Relaxed structures from a DFT study of an adlayer of CH3O on Ir(111)

They can include metastable forms and reference structures, such as a clean host or a free molecule. Learned potentials proposed many of the starting structures, and made any amorphous part.

A slab (C3H9Ir96O3), relaxed in rev-vdW-DF2 with the first 64 atoms held:
111
Lattice="10.9144 0 0 -5.4572 9.4522 0 0 0 27.5" pbc="T T F"
Ir 1.364 0.788 6
Ir 4.093 0.788 6
Ir 6.822 0.788 6
Ir 9.55 0.788 6
Ir 0 3.151 6
Ir 2.729 3.151 6
Ir 5.457 3.151 6
Ir 8.186 3.151 6
Ir -1.364 5.514 6
Ir 1.364 5.514 6
Ir 4.093 5.514 6
Ir 6.822 5.514 6
Ir -2.729 7.877 6
Ir 0 7.877 6
Ir 2.729 7.877 6
Ir 5.457 7.877 6
Ir 0 0 8.228
Ir 2.729 0 8.228
Ir 5.457 0 8.228
Ir 8.186 0 8.228
Ir -1.364 2.363 8.228
Ir 1.364 2.363 8.228
Ir 4.093 2.363 8.228
Ir 6.822 2.363 8.228
Ir -2.729 4.726 8.228
Ir 0 4.726 8.228
Ir 2.729 4.726 8.228
Ir 5.457 4.726 8.228
Ir -4.093 7.089 8.228
Ir -1.364 7.089 8.228
Ir 1.364 7.089 8.228
Ir 4.093 7.089 8.228
Ir 0 1.575 10.456
Ir 2.729 1.575 10.456
Ir 5.457 1.575 10.456
Ir 8.186 1.575 10.456
Ir -1.364 3.938 10.456
Ir 1.364 3.938 10.456
Ir 4.093 3.938 10.456
Ir 6.822 3.938 10.456
Ir -2.729 6.301 10.456
Ir 0 6.301 10.456
Ir 2.729 6.301 10.456
Ir 5.457 6.301 10.456
Ir -4.093 8.665 10.456
Ir -1.364 8.665 10.456
Ir 1.364 8.665 10.456
Ir 4.093 8.665 10.456
Ir 1.364 0.788 12.684
Ir 4.093 0.788 12.684
Ir 6.822 0.788 12.684
Ir 9.55 0.788 12.684
Ir 0 3.151 12.684
Ir 2.729 3.151 12.684
Ir 5.457 3.151 12.684
Ir 8.186 3.151 12.684
Ir -1.364 5.514 12.684
Ir 1.364 5.514 12.684
Ir 4.093 5.514 12.684
Ir 6.822 5.514 12.684
Ir -2.729 7.877 12.684
Ir 0 7.877 12.684
Ir 2.729 7.877 12.684
Ir 5.457 7.877 12.684
Ir 2.722 0.015 14.949
Ir 4.072 2.346 14.923
Ir -1.356 2.357 14.892
Ir 1.379 2.353 14.911
Ir 6.82 2.363 14.884
Ir -2.729 4.728 14.883
Ir 0.006 4.725 14.891
Ir 2.733 4.731 14.915
Ir 5.462 4.726 14.883
Ir -4.085 7.117 14.918
Ir -1.362 7.096 14.889
Ir 1.387 7.076 14.924
Ir 4.081 7.077 14.926
Ir -5.432 9.438 14.924
Ir -0.001 9.448 14.895
Ir 2.736 9.448 14.892
Ir -0.028 1.594 17.07
Ir 5.499 1.568 17.069
Ir 8.191 1.578 17.077
Ir -1.361 3.933 17.075
Ir 1.338 3.942 17.063
Ir 4.138 3.935 17.062
Ir 6.839 3.932 17.073
Ir -2.706 6.272 17.07
Ir -0.016 6.287 17.073
Ir 5.485 6.262 17.063
Ir -1.324 8.63 17.07
Ir 1.369 8.677 17.073
Ir 4.067 8.681 17.067
Ir 2.767 1.577 17.18
Ir 2.738 6.288 17.194
Ir -4.124 8.628 17.182
O 2.727 1.671 19.138
O -4.142 8.645 19.149
O 2.743 6.282 19.167
H 1.841 4.431 19.542
H 4.726 8.494 19.545
H 3.628 4.437 19.578
H 5.632 6.95 19.581
H 4.725 1.433 19.68
H -1.713 9.378 19.662
C 2.727 5.052 19.828
C 5.71 8.039 19.822
C 3.712 1.015 19.889
H 2.701 5.24 20.916
H 5.872 8.161 20.908
H 3.473 1.151 20.958

A slab (C5H15Ir96O5), relaxed in rev-vdW-DF2 with the first 64 atoms held:
121
Lattice="10.9144 0 0 -5.4572 9.4522 0 0 0 27.5" pbc="T T F"
Ir 1.364 0.788 6
Ir 4.093 0.788 6
Ir 6.822 0.788 6
Ir 9.55 0.788 6
Ir 0 3.151 6
Ir 2.729 3.151 6
Ir 5.457 3.151 6
Ir 8.186 3.151 6
Ir -1.364 5.514 6
Ir 1.364 5.514 6
Ir 4.093 5.514 6
Ir 6.822 5.514 6
Ir -2.729 7.877 6
Ir 0 7.877 6
Ir 2.729 7.877 6
Ir 5.457 7.877 6
Ir 0 0 8.228
Ir 2.729 0 8.228
Ir 5.457 0 8.228
Ir 8.186 0 8.228
Ir -1.364 2.363 8.228
Ir 1.364 2.363 8.228
Ir 4.093 2.363 8.228
Ir 6.822 2.363 8.228
Ir -2.729 4.726 8.228
Ir 0 4.726 8.228
Ir 2.729 4.726 8.228
Ir 5.457 4.726 8.228
Ir -4.093 7.089 8.228
Ir -1.364 7.089 8.228
Ir 1.364 7.089 8.228
Ir 4.093 7.089 8.228
Ir 0 1.575 10.456
Ir 2.729 1.575 10.456
Ir 5.457 1.575 10.456
Ir 8.186 1.575 10.456
Ir -1.364 3.938 10.456
Ir 1.364 3.938 10.456
Ir 4.093 3.938 10.456
Ir 6.822 3.938 10.456
Ir -2.729 6.301 10.456
Ir 0 6.301 10.456
Ir 2.729 6.301 10.456
Ir 5.457 6.301 10.456
Ir -4.093 8.665 10.456
Ir -1.364 8.665 10.456
Ir 1.364 8.665 10.456
Ir 4.093 8.665 10.456
Ir 1.364 0.788 12.684
Ir 4.093 0.788 12.684
Ir 6.822 0.788 12.684
Ir 9.55 0.788 12.684
Ir 0 3.151 12.684
Ir 2.729 3.151 12.684
Ir 5.457 3.151 12.684
Ir 8.186 3.151 12.684
Ir -1.364 5.514 12.684
Ir 1.364 5.514 12.684
Ir 4.093 5.514 12.684
Ir 6.822 5.514 12.684
Ir -2.729 7.877 12.684
Ir 0 7.877 12.684
Ir 2.729 7.877 12.684
Ir 5.457 7.877 12.684
Ir 0.007 0.025 14.918
Ir 2.737 0.022 14.918
Ir 1.372 2.363 14.888
Ir 4.081 2.353 14.914
Ir 6.836 2.352 14.912
Ir 9.538 2.35 14.905
Ir -2.698 4.708 14.92
Ir 0.003 4.73 14.896
Ir 2.709 4.721 14.946
Ir 5.459 4.719 14.881
Ir -4.082 7.096 14.873
Ir -1.341 7.082 14.915
Ir 4.071 7.074 14.91
Ir 0.008 9.447 14.89
Ir 2.729 9.45 14.905
Ir 1.364 7.065 14.954
Ir 0.019 1.521 17.086
Ir 5.473 1.572 17.068
Ir -1.408 3.95 17.082
Ir 1.395 3.935 17.063
Ir 4.142 3.942 17.065
Ir 6.818 3.955 17.07
Ir -2.747 6.302 17.067
Ir 5.505 6.3 17.059
Ir -4.083 8.637 17.066
Ir -1.358 8.659 17.067
Ir 1.351 8.68 17.061
Ir 4.131 8.655 17.054
Ir 2.782 1.549 17.184
Ir 8.174 1.547 17.185
Ir -0.005 6.324 17.191
Ir 2.781 6.307 17.176
O -0.015 3.116 18.549
O 0.007 6.058 19.145
O 2.937 6.388 19.147
O 8.198 1.54 19.172
O 2.679 1.727 19.159
H 3.967 4.604 19.496
H 1.902 9.116 19.542
H 4.715 1.683 19.642
H 3.684 9.163 19.555
C 8.231 0.305 19.821
H 3.815 0.159 19.924
H 2.214 4.561 19.85
C 3.107 5.21 19.886
H -1.53 7.263 19.872
C 3.732 1.263 19.961
C -0.078 3.055 19.99
C -0.459 7.032 20.043
H 0.117 7.974 19.962
H 0.785 2.465 20.33
H -1.03 2.577 20.254
H -0.037 4.088 20.361
H 8.217 0.479 20.914
H 3.325 5.491 20.932
H 3.533 1.579 21.002
H -0.34 6.631 21.066

A slab (C5H15Ir96O5), relaxed in rev-vdW-DF2 with the first 64 atoms held:
121
Lattice="10.9144 0 0 -5.4572 9.4522 0 0 0 27.5" pbc="T T F"
Ir 1.364 0.788 6
Ir 4.093 0.788 6
Ir 6.822 0.788 6
Ir 9.55 0.788 6
Ir 0 3.151 6
Ir 2.729 3.151 6
Ir 5.457 3.151 6
Ir 8.186 3.151 6
Ir -1.364 5.514 6
Ir 1.364 5.514 6
Ir 4.093 5.514 6
Ir 6.822 5.514 6
Ir -2.729 7.877 6
Ir 0 7.877 6
Ir 2.729 7.877 6
Ir 5.457 7.877 6
Ir 0 0 8.228
Ir 2.729 0 8.228
Ir 5.457 0 8.228
Ir 8.186 0 8.228
Ir -1.364 2.363 8.228
Ir 1.364 2.363 8.228
Ir 4.093 2.363 8.228
Ir 6.822 2.363 8.228
Ir -2.729 4.726 8.228
Ir 0 4.726 8.228
Ir 2.729 4.726 8.228
Ir 5.457 4.726 8.228
Ir -4.093 7.089 8.228
Ir -1.364 7.089 8.228
Ir 1.364 7.089 8.228
Ir 4.093 7.089 8.228
Ir 0 1.575 10.456
Ir 2.729 1.575 10.456
Ir 5.457 1.575 10.456
Ir 8.186 1.575 10.456
Ir -1.364 3.938 10.456
Ir 1.364 3.938 10.456
Ir 4.093 3.938 10.456
Ir 6.822 3.938 10.456
Ir -2.729 6.301 10.456
Ir 0 6.301 10.456
Ir 2.729 6.301 10.456
Ir 5.457 6.301 10.456
Ir -4.093 8.665 10.456
Ir -1.364 8.665 10.456
Ir 1.364 8.665 10.456
Ir 4.093 8.665 10.456
Ir 1.364 0.788 12.684
Ir 4.093 0.788 12.684
Ir 6.822 0.788 12.684
Ir 9.55 0.788 12.684
Ir 0 3.151 12.684
Ir 2.729 3.151 12.684
Ir 5.457 3.151 12.684
Ir 8.186 3.151 12.684
Ir -1.364 5.514 12.684
Ir 1.364 5.514 12.684
Ir 4.093 5.514 12.684
Ir 6.822 5.514 12.684
Ir -2.729 7.877 12.684
Ir 0 7.877 12.684
Ir 2.729 7.877 12.684
Ir 5.457 7.877 12.684
Ir 2.739 0.016 14.926
Ir -1.353 2.365 14.883
Ir 1.378 2.361 14.894
Ir 4.081 2.351 14.916
Ir 6.832 2.368 14.875
Ir 0.006 4.736 14.902
Ir 2.711 4.718 14.949
Ir 5.461 4.721 14.875
Ir -4.081 7.093 14.868
Ir -1.34 7.082 14.925
Ir 4.074 7.079 14.905
Ir 0.008 9.446 14.884
Ir 2.741 9.448 14.881
Ir 0.038 0.01 14.961
Ir -2.693 4.745 14.963
Ir 1.369 7.067 14.958
Ir 5.455 6.271 17.034
Ir -1.284 8.699 17.039
Ir 0 1.529 17.098
Ir 5.505 1.584 17.074
Ir 8.172 1.561 17.072
Ir -1.397 3.939 17.094
Ir 1.401 3.94 17.067
Ir 4.145 3.93 17.064
Ir 6.827 3.926 17.073
Ir -2.765 6.296 17.124
Ir -4.105 8.626 17.116
Ir 1.396 8.699 17.072
Ir 4.094 8.677 17.062
Ir 2.784 1.557 17.183
Ir 0.003 6.331 17.184
Ir 2.78 6.304 17.181
O -0.05 3.108 18.572
O -3.206 7.598 18.788
O -0.01 6.105 19.147
O 2.608 1.708 19.155
O 2.969 6.367 19.157
H 3.903 4.53 19.504
H 5.985 6.671 19.569
H 4.619 1.715 19.735
H 2.145 4.574 19.835
H 0.946 7.862 19.754
C 3.069 5.178 19.887
C -3.994 7.164 19.9
H 3.745 0.172 19.979
C 3.635 1.273 20.006
C -0.19 3.026 20.001
C 0.08 7.216 20.003
H -0.843 7.826 19.958
H -1.114 2.471 20.224
H 0.69 2.496 20.39
H -0.248 4.054 20.387
H -3.395 6.453 20.491
H -4.25 8.049 20.505
H 3.285 5.44 20.94
H 3.377 1.583 21.037
H 0.212 6.837 21.034

A slab (C5H15Ir96O5), relaxed in rev-vdW-DF2 with the first 64 atoms held:
121
Lattice="10.9144 0 0 -5.4572 9.4522 0 0 0 27.5" pbc="T T F"
Ir 1.364 0.788 6
Ir 4.093 0.788 6
Ir 6.822 0.788 6
Ir 9.55 0.788 6
Ir 0 3.151 6
Ir 2.729 3.151 6
Ir 5.457 3.151 6
Ir 8.186 3.151 6
Ir -1.364 5.514 6
Ir 1.364 5.514 6
Ir 4.093 5.514 6
Ir 6.822 5.514 6
Ir -2.729 7.877 6
Ir 0 7.877 6
Ir 2.729 7.877 6
Ir 5.457 7.877 6
Ir 0 0 8.228
Ir 2.729 0 8.228
Ir 5.457 0 8.228
Ir 8.186 0 8.228
Ir -1.364 2.363 8.228
Ir 1.364 2.363 8.228
Ir 4.093 2.363 8.228
Ir 6.822 2.363 8.228
Ir -2.729 4.726 8.228
Ir 0 4.726 8.228
Ir 2.729 4.726 8.228
Ir 5.457 4.726 8.228
Ir -4.093 7.089 8.228
Ir -1.364 7.089 8.228
Ir 1.364 7.089 8.228
Ir 4.093 7.089 8.228
Ir 0 1.575 10.456
Ir 2.729 1.575 10.456
Ir 5.457 1.575 10.456
Ir 8.186 1.575 10.456
Ir -1.364 3.938 10.456
Ir 1.364 3.938 10.456
Ir 4.093 3.938 10.456
Ir 6.822 3.938 10.456
Ir -2.729 6.301 10.456
Ir 0 6.301 10.456
Ir 2.729 6.301 10.456
Ir 5.457 6.301 10.456
Ir -4.093 8.665 10.456
Ir -1.364 8.665 10.456
Ir 1.364 8.665 10.456
Ir 4.093 8.665 10.456
Ir 1.364 0.788 12.684
Ir 4.093 0.788 12.684
Ir 6.822 0.788 12.684
Ir 9.55 0.788 12.684
Ir 0 3.151 12.684
Ir 2.729 3.151 12.684
Ir 5.457 3.151 12.684
Ir 8.186 3.151 12.684
Ir -1.364 5.514 12.684
Ir 1.364 5.514 12.684
Ir 4.093 5.514 12.684
Ir 6.822 5.514 12.684
Ir -2.729 7.877 12.684
Ir 0 7.877 12.684
Ir 2.729 7.877 12.684
Ir 5.457 7.877 12.684
Ir 2.731 0.014 14.942
Ir 4.077 2.349 14.917
Ir -1.357 2.353 14.874
Ir 1.377 2.357 14.892
Ir 6.821 2.361 14.88
Ir -2.701 4.711 14.916
Ir 0.004 4.732 14.896
Ir 2.712 4.724 14.948
Ir 5.463 4.728 14.876
Ir -4.078 7.119 14.907
Ir -1.341 7.085 14.921
Ir 4.078 7.079 14.914
Ir 0.002 9.447 14.89
Ir 2.733 9.442 14.882
Ir 0.03 0.012 14.951
Ir 1.366 7.066 14.957
Ir -0.026 1.554 17.079
Ir 5.492 1.576 17.072
Ir 8.157 1.561 17.071
Ir -1.407 3.94 17.08
Ir 1.395 3.942 17.06
Ir 4.149 3.94 17.062
Ir 6.823 3.933 17.07
Ir -2.734 6.281 17.062
Ir 5.493 6.276 17.053
Ir -1.337 8.662 17.066
Ir 1.376 8.694 17.071
Ir 4.072 8.682 17.057
Ir 2.783 1.571 17.169
Ir -0.006 6.328 17.182
Ir 2.782 6.302 17.185
Ir -4.112 8.631 17.182
O -0.058 3.107 18.568
O 2.649 1.815 19.123
O -0.024 6.102 19.141
O 2.905 6.371 19.158
O -4.073 8.633 19.163
H 3.928 4.592 19.547
H 5.724 6.914 19.566
H 4.813 8.448 19.636
H 4.649 1.604 19.692
H 2.161 4.534 19.815
H -0.968 7.811 19.849
H 0.829 7.895 19.786
C 3.047 5.19 19.897
C 5.808 7.992 19.851
H 3.584 0.187 20.005
C 3.622 1.291 19.989
C -0.196 2.993 19.996
C -0.035 7.227 19.982
H -1.133 2.458 20.209
H 0.671 2.429 20.368
H -0.226 4.011 20.409
H 6.018 8.062 20.935
H 3.412 1.674 21.005
H 3.207 5.468 20.955
H 0.022 6.87 21.027

A slab (C5H15Ir96O5), relaxed in rev-vdW-DF2 with the first 64 atoms held:
121
Lattice="10.9144 0 0 -5.4572 9.4522 0 0 0 27.5" pbc="T T F"
Ir 1.364 0.788 6
Ir 4.093 0.788 6
Ir 6.822 0.788 6
Ir 9.55 0.788 6
Ir 0 3.151 6
Ir 2.729 3.151 6
Ir 5.457 3.151 6
Ir 8.186 3.151 6
Ir -1.364 5.514 6
Ir 1.364 5.514 6
Ir 4.093 5.514 6
Ir 6.822 5.514 6
Ir -2.729 7.877 6
Ir 0 7.877 6
Ir 2.729 7.877 6
Ir 5.457 7.877 6
Ir 0 0 8.228
Ir 2.729 0 8.228
Ir 5.457 0 8.228
Ir 8.186 0 8.228
Ir -1.364 2.363 8.228
Ir 1.364 2.363 8.228
Ir 4.093 2.363 8.228
Ir 6.822 2.363 8.228
Ir -2.729 4.726 8.228
Ir 0 4.726 8.228
Ir 2.729 4.726 8.228
Ir 5.457 4.726 8.228
Ir -4.093 7.089 8.228
Ir -1.364 7.089 8.228
Ir 1.364 7.089 8.228
Ir 4.093 7.089 8.228
Ir 0 1.575 10.456
Ir 2.729 1.575 10.456
Ir 5.457 1.575 10.456
Ir 8.186 1.575 10.456
Ir -1.364 3.938 10.456
Ir 1.364 3.938 10.456
Ir 4.093 3.938 10.456
Ir 6.822 3.938 10.456
Ir -2.729 6.301 10.456
Ir 0 6.301 10.456
Ir 2.729 6.301 10.456
Ir 5.457 6.301 10.456
Ir -4.093 8.665 10.456
Ir -1.364 8.665 10.456
Ir 1.364 8.665 10.456
Ir 4.093 8.665 10.456
Ir 1.364 0.788 12.684
Ir 4.093 0.788 12.684
Ir 6.822 0.788 12.684
Ir 9.55 0.788 12.684
Ir 0 3.151 12.684
Ir 2.729 3.151 12.684
Ir 5.457 3.151 12.684
Ir 8.186 3.151 12.684
Ir -1.364 5.514 12.684
Ir 1.364 5.514 12.684
Ir 4.093 5.514 12.684
Ir 6.822 5.514 12.684
Ir -2.729 7.877 12.684
Ir 0 7.877 12.684
Ir 2.729 7.877 12.684
Ir 5.457 7.877 12.684
Ir 2.725 0.016 14.947
Ir 8.194 0.015 14.912
Ir 4.083 2.349 14.917
Ir 6.842 2.348 14.917
Ir 1.374 2.358 14.89
Ir 9.555 2.352 14.892
Ir -2.7 4.71 14.917
Ir 0.002 4.743 14.906
Ir 2.707 4.708 14.922
Ir 5.468 4.719 14.873
Ir -4.083 7.117 14.916
Ir -1.359 7.093 14.904
Ir 1.352 7.082 14.913
Ir 4.093 7.091 14.877
Ir 0.003 9.447 14.89
Ir 0.028 0.017 14.953
Ir -0.009 1.554 17.067
Ir 5.469 1.573 17.066
Ir 6.806 3.948 17.067
Ir -1.407 3.951 17.08
Ir 1.41 3.961 17.081
Ir 4.12 3.961 17.067
Ir -2.739 6.274 17.064
Ir 2.761 6.298 17.063
Ir 5.45 6.275 17.063
Ir 4.085 8.627 17.058
Ir -1.328 8.663 17.065
Ir 1.371 8.654 17.065
Ir 8.151 1.546 17.198
Ir 2.782 1.567 17.171
Ir 0.003 6.32 17.185
Ir -4.108 8.617 17.189
O -0.004 3.152 18.547
O 2.571 1.741 19.118
O 8.351 1.543 19.17
O -0.007 6.246 19.17
O -4.037 8.635 19.163
H -2.065 6.307 19.54
H -1.224 7.878 19.627
H 1.885 9.222 19.644
H 5.659 7.031 19.717
H 4.848 8.628 19.659
H 4.458 2.22 19.849
C -1.101 6.792 19.843
H 4.012 0.481 19.942
C 5.809 8.119 19.907
C 7.451 0.829 19.976
H 6.443 1.286 19.964
C 3.62 1.513 20.02
C -0.015 3.153 19.992
H 0.819 2.519 20.32
H -0.983 2.743 20.31
H 0.12 4.193 20.317
H -0.953 6.649 20.931
H 7.842 0.837 21.011
H 3.227 1.667 21.041
H 6.034 8.273 20.978

A slab (C6H18Ir96O6), relaxed in rev-vdW-DF2 with the first 64 atoms held:
126
Lattice="10.9144 0 0 -5.4572 9.4522 0 0 0 27.5" pbc="T T F"
Ir 1.364 0.788 6
Ir 4.093 0.788 6
Ir 6.822 0.788 6
Ir 9.55 0.788 6
Ir 0 3.151 6
Ir 2.729 3.151 6
Ir 5.457 3.151 6
Ir 8.186 3.151 6
Ir -1.364 5.514 6
Ir 1.364 5.514 6
Ir 4.093 5.514 6
Ir 6.822 5.514 6
Ir -2.729 7.877 6
Ir 0 7.877 6
Ir 2.729 7.877 6
Ir 5.457 7.877 6
Ir 0 0 8.228
Ir 2.729 0 8.228
Ir 5.457 0 8.228
Ir 8.186 0 8.228
Ir -1.364 2.363 8.228
Ir 1.364 2.363 8.228
Ir 4.093 2.363 8.228
Ir 6.822 2.363 8.228
Ir -2.729 4.726 8.228
Ir 0 4.726 8.228
Ir 2.729 4.726 8.228
Ir 5.457 4.726 8.228
Ir -4.093 7.089 8.228
Ir -1.364 7.089 8.228
Ir 1.364 7.089 8.228
Ir 4.093 7.089 8.228
Ir 0 1.575 10.456
Ir 2.729 1.575 10.456
Ir 5.457 1.575 10.456
Ir 8.186 1.575 10.456
Ir -1.364 3.938 10.456
Ir 1.364 3.938 10.456
Ir 4.093 3.938 10.456
Ir 6.822 3.938 10.456
Ir -2.729 6.301 10.456
Ir 0 6.301 10.456
Ir 2.729 6.301 10.456
Ir 5.457 6.301 10.456
Ir -4.093 8.665 10.456
Ir -1.364 8.665 10.456
Ir 1.364 8.665 10.456
Ir 4.093 8.665 10.456
Ir 1.364 0.788 12.684
Ir 4.093 0.788 12.684
Ir 6.822 0.788 12.684
Ir 9.55 0.788 12.684
Ir 0 3.151 12.684
Ir 2.729 3.151 12.684
Ir 5.457 3.151 12.684
Ir 8.186 3.151 12.684
Ir -1.364 5.514 12.684
Ir 1.364 5.514 12.684
Ir 4.093 5.514 12.684
Ir 6.822 5.514 12.684
Ir -2.729 7.877 12.684
Ir 0 7.877 12.684
Ir 2.729 7.877 12.684
Ir 5.457 7.877 12.684
Ir 0.029 0.014 14.945
Ir 2.731 0.016 14.936
Ir 8.192 0.007 14.906
Ir 6.842 2.349 14.914
Ir 9.549 2.346 14.893
Ir 1.376 2.36 14.886
Ir 4.081 2.352 14.911
Ir -2.7 4.708 14.91
Ir 0.004 4.732 14.891
Ir 2.71 4.723 14.944
Ir 5.464 4.723 14.872
Ir -4.081 7.12 14.902
Ir -1.345 7.085 14.915
Ir 1.362 7.067 14.948
Ir 4.073 7.078 14.906
Ir 0.004 9.447 14.885
Ir 4.093 8.659 17.046
Ir -0.007 1.553 17.071
Ir 5.466 1.572 17.063
Ir -1.405 3.95 17.073
Ir 1.389 3.941 17.061
Ir 4.141 3.945 17.061
Ir 6.815 3.954 17.065
Ir -2.74 6.28 17.055
Ir 5.487 6.278 17.05
Ir -1.341 8.661 17.061
Ir 1.358 8.675 17.055
Ir 8.147 1.55 17.197
Ir 2.782 1.569 17.164
Ir -0.009 6.327 17.186
Ir 2.774 6.303 17.178
Ir -4.106 8.628 17.179
O -0.018 3.127 18.556
O 2.63 1.795 19.119
O -0.045 6.068 19.139
O 8.289 1.634 19.17
O 2.881 6.427 19.154
O -4.046 8.63 19.16
H 3.962 4.696 19.6
H 5.721 6.939 19.597
H 4.837 8.492 19.627
H 2.44 9.107 19.74
H 4.612 1.76 19.75
H 2.194 4.579 19.842
H -1.39 7.503 19.827
H 3.713 0.21 19.92
C 3.055 5.266 19.922
H 0.349 7.957 19.927
C 5.822 8.022 19.858
C 7.643 0.703 20.003
H 6.542 0.811 19.955
C 3.622 1.31 19.984
C -0.063 3.065 19.997
C -0.367 7.118 20.016
H 0.819 2.496 20.324
H -0.998 2.558 20.269
H -0.046 4.099 20.367
H 6.027 8.114 20.941
H 7.973 0.897 21.041
H 3.338 1.587 21.016
H 3.185 5.573 20.976
H -0.321 6.72 21.047

A slab (C6H18Ir96O6), relaxed in rev-vdW-DF2 with the first 64 atoms held:
126
Lattice="10.9144 0 0 -5.4572 9.4522 0 0 0 27.5" pbc="T T F"
Ir 1.364 0.788 6
Ir 4.093 0.788 6
Ir 6.822 0.788 6
Ir 9.55 0.788 6
Ir 0 3.151 6
Ir 2.729 3.151 6
Ir 5.457 3.151 6
Ir 8.186 3.151 6
Ir -1.364 5.514 6
Ir 1.364 5.514 6
Ir 4.093 5.514 6
Ir 6.822 5.514 6
Ir -2.729 7.877 6
Ir 0 7.877 6
Ir 2.729 7.877 6
Ir 5.457 7.877 6
Ir 0 0 8.228
Ir 2.729 0 8.228
Ir 5.457 0 8.228
Ir 8.186 0 8.228
Ir -1.364 2.363 8.228
Ir 1.364 2.363 8.228
Ir 4.093 2.363 8.228
Ir 6.822 2.363 8.228
Ir -2.729 4.726 8.228
Ir 0 4.726 8.228
Ir 2.729 4.726 8.228
Ir 5.457 4.726 8.228
Ir -4.093 7.089 8.228
Ir -1.364 7.089 8.228
Ir 1.364 7.089 8.228
Ir 4.093 7.089 8.228
Ir 0 1.575 10.456
Ir 2.729 1.575 10.456
Ir 5.457 1.575 10.456
Ir 8.186 1.575 10.456
Ir -1.364 3.938 10.456
Ir 1.364 3.938 10.456
Ir 4.093 3.938 10.456
Ir 6.822 3.938 10.456
Ir -2.729 6.301 10.456
Ir 0 6.301 10.456
Ir 2.729 6.301 10.456
Ir 5.457 6.301 10.456
Ir -4.093 8.665 10.456
Ir -1.364 8.665 10.456
Ir 1.364 8.665 10.456
Ir 4.093 8.665 10.456
Ir 1.364 0.788 12.684
Ir 4.093 0.788 12.684
Ir 6.822 0.788 12.684
Ir 9.55 0.788 12.684
Ir 0 3.151 12.684
Ir 2.729 3.151 12.684
Ir 5.457 3.151 12.684
Ir 8.186 3.151 12.684
Ir -1.364 5.514 12.684
Ir 1.364 5.514 12.684
Ir 4.093 5.514 12.684
Ir 6.822 5.514 12.684
Ir -2.729 7.877 12.684
Ir 0 7.877 12.684
Ir 2.729 7.877 12.684
Ir 5.457 7.877 12.684
Ir 0.025 0.013 14.949
Ir 2.716 0 14.942
Ir 5.459 0.017 14.917
Ir 8.189 0.008 14.901
Ir 4.08 2.347 14.915
Ir 9.545 2.341 14.906
Ir 1.372 2.351 14.892
Ir 6.828 2.353 14.889
Ir 0.007 4.731 14.899
Ir 5.463 4.722 14.867
Ir -4.084 7.101 14.902
Ir -1.348 7.08 14.908
Ir 1.355 7.073 14.904
Ir 4.092 7.093 14.873
Ir 2.732 4.689 14.96
Ir 8.191 4.688 14.952
Ir 0.013 1.546 17.07
Ir 5.488 1.513 17.067
Ir 1.41 3.942 17.088
Ir -1.391 3.953 17.076
Ir 4.088 3.974 17.096
Ir 6.837 3.97 17.082
Ir -2.728 6.289 17.061
Ir 2.747 6.308 17.072
Ir 5.436 6.318 17.052
Ir -1.343 8.634 17.066
Ir 1.375 8.643 17.061
Ir 4.077 8.632 17.059
Ir 2.786 1.547 17.174
Ir 8.2 1.543 17.176
Ir 0.006 6.314 17.184
Ir -4.103 8.626 17.183
O 0.032 3.131 18.56
O 5.485 3.277 18.601
O 2.811 1.583 19.161
O 8.213 1.696 19.165
O -0.136 6.141 19.163
O -4.253 8.663 19.167
H 5.78 6.805 19.501
H -1.886 9.108 19.468
H 9.433 0.068 19.674
H -3.359 6.864 19.744
H 4.701 0.996 19.831
H 1.778 6.657 19.826
H 2.212 9.251 19.836
C 8.468 0.556 19.946
C 3.634 0.697 19.869
C -4.295 7.458 19.865
H 0.565 7.975 19.858
C 0.097 3.094 19.999
C 5.546 3.555 20.008
C 0.704 6.884 20.004
H 5.673 4.638 20.152
H 0.957 2.465 20.273
H 0.217 4.128 20.349
H -0.85 2.672 20.36
H 6.409 3.01 20.419
H 4.604 3.223 20.468
H 3.296 0.674 20.922
H 6.456 7.68 20.937
H 8.519 0.872 21.006
H 0.448 6.631 21.05
